Relaxed structures: I4/mcm TiSb2(101) on Fm-3m Cu(100)

2 cells of TiSb2(101) on 9 of Cu(100), with [11-1] along [01-3]; the film is strained by +2.2% and −4.9% in the plane and +1.3% along its normal. The learned potential PET-MAD placed the film on the substrate, for up to three pairs of terminations. DFT then relaxed up to 6 Å on each side of the interface, with the rest of the substrate held and the rest of the film rigid, and the same atoms of each slab alone.

The interface (63 Cu, 24 Sb and 12 Ti atoms), relaxed in r2SCAN+rVV10:
99
Lattice="2.5239 5.0479 0 -10.0957 2.5239 0 0 0 38.4" pbc="T T F"
Cu -7.572 2.523 7.041
Cu -5.048 2.523 7.041
Cu -2.524 2.523 7.041
Cu 0 2.523 7.041
Cu -7.572 5.047 7.041
Cu -5.048 5.047 7.041
Cu -2.524 5.047 7.041
Cu 0 5.047 7.041
Cu 2.524 5.047 7.041
Cu -3.787 1.261 8.759
Cu -1.263 1.261 8.759
Cu -8.834 3.784 8.759
Cu -6.31 3.784 8.759
Cu -3.787 3.784 8.759
Cu -1.263 3.784 8.759
Cu 1.261 3.784 8.759
Cu -6.31 6.308 8.759
Cu -3.787 6.308 8.759
Cu 0.001 0.001 10.536
Cu -7.571 2.525 10.536
Cu -5.047 2.525 10.536
Cu -2.523 2.525 10.536
Cu 0.001 2.525 10.536
Cu -7.571 5.049 10.536
Cu -5.047 5.049 10.536
Cu -2.523 5.049 10.536
Cu 0.001 5.049 10.536
Cu -3.786 1.262 12.29
Cu -1.262 1.262 12.29
Cu -8.834 3.786 12.29
Cu -6.31 3.786 12.29
Cu -3.786 3.786 12.29
Cu -1.262 3.786 12.29
Cu 1.262 3.786 12.29
Cu -6.31 6.31 12.29
Cu -3.786 6.31 12.29
Cu -7.58 2.535 14.039
Cu -0.028 0.01 14.074
Cu -5.023 2.527 14.057
Cu -2.514 2.504 14.074
Cu -0.009 2.519 14.084
Cu -0.003 5.04 14.106
Cu -7.593 5.066 14.062
Cu -5.038 5.059 14.075
Cu -2.506 5.05 14.069
Cu -6.331 3.8 15.769
Cu -3.74 3.786 15.833
Cu -6.325 6.363 15.815
Cu -3.758 6.361 15.806
Cu -3.772 1.267 15.909
Cu -1.269 1.252 15.916
Cu -8.854 3.767 15.864
Cu -1.283 3.751 15.882
Cu 1.244 3.76 15.893
Cu -4.988 5.141 17.423
Cu -7.55 5.025 17.544
Cu -5.09 2.594 17.566
Cu -0.079 4.893 17.615
Cu -7.569 2.536 17.702
Cu -2.56 2.62 17.75
Cu -2.545 5.16 17.727
Cu -7.549 7.503 17.715
Cu 0.04 2.438 17.761
Sb -5.879 4.209 19.531
Sb -1.634 0.966 19.585
Ti -4.318 1.956 19.936
Ti -8.157 5.85 19.949
Sb -8.71 2.839 20.216
Sb -2.514 4.232 20.217
Sb -0.285 3.034 21.652
Sb -4.063 6.659 21.689
Ti -4.643 3.819 22.172
Ti 1.716 5.167 22.188
Sb -3.283 1.359 22.556
Sb -7.063 5.176 22.576
Sb -8.727 3.283 23.936
Sb -2.434 4.523 23.923
Ti -1.089 2.046 24.312
Ti -4.873 5.817 24.339
Sb -5.451 2.922 24.769
Sb 0.859 4.184 24.769
Sb -3.279 1.703 26.109
Sb -7.065 5.489 26.109
Ti -7.658 2.629 26.572
Ti -1.348 3.891 26.572
Sb -0.003 1.403 26.988
Sb -3.789 5.189 26.988
Sb -5.484 3.298 28.283
Sb 0.826 4.559 28.283
Ti -7.899 4.641 28.72
Ti -1.589 5.903 28.72
Sb -2.129 3.053 29.36
Sb -5.915 6.839 29.36
Sb 0.105 1.655 30.763
Sb -3.681 5.441 30.763
Ti -4.549 2.645 30.855
Ti 1.76 3.907 30.855
Sb -6.761 4.32 31.465
Sb -0.451 5.582 31.465

The strained slab of I4/mcm TiSb2(101) alone (24 Sb and 12 Ti atoms), relaxed in r2SCAN+rVV10:
36
Lattice="2.5239 5.0479 0 -10.0957 2.5239 0 0 0 25.6" pbc="T T F"
Sb -5.732 4.214 6.729
Sb 0.577 5.475 6.729
Ti -4.177 2.113 7.402
Ti -7.963 5.899 7.402
Sb -8.857 3.099 7.543
Sb -2.548 4.361 7.543
Sb -6.589 1.731 8.876
Sb -0.279 2.993 8.876
Ti -4.668 3.929 9.533
Ti 1.642 5.191 9.532
Sb -3.272 1.494 9.984
Sb -7.058 5.28 9.984
Sb -8.75 3.365 11.286
Sb -2.44 4.627 11.286
Ti -1.085 2.153 11.707
Ti -4.871 5.939 11.707
Sb -5.46 3.025 12.144
Sb 0.85 4.287 12.144
Sb -3.288 1.806 13.484
Sb -7.074 5.592 13.484
Ti -7.668 2.732 13.947
Ti -1.358 3.994 13.947
Sb -0.012 1.506 14.363
Sb -3.798 5.292 14.363
Sb -5.493 3.4 15.657
Sb 0.817 4.662 15.657
Ti -7.908 4.744 16.095
Ti -1.598 6.005 16.095
Sb -2.138 3.156 16.735
Sb -5.924 6.942 16.735
Sb 0.096 1.758 18.138
Sb -3.69 5.543 18.138
Ti -4.559 2.748 18.23
Ti 1.751 4.01 18.23
Sb -6.77 4.423 18.84
Sb -0.46 5.685 18.84
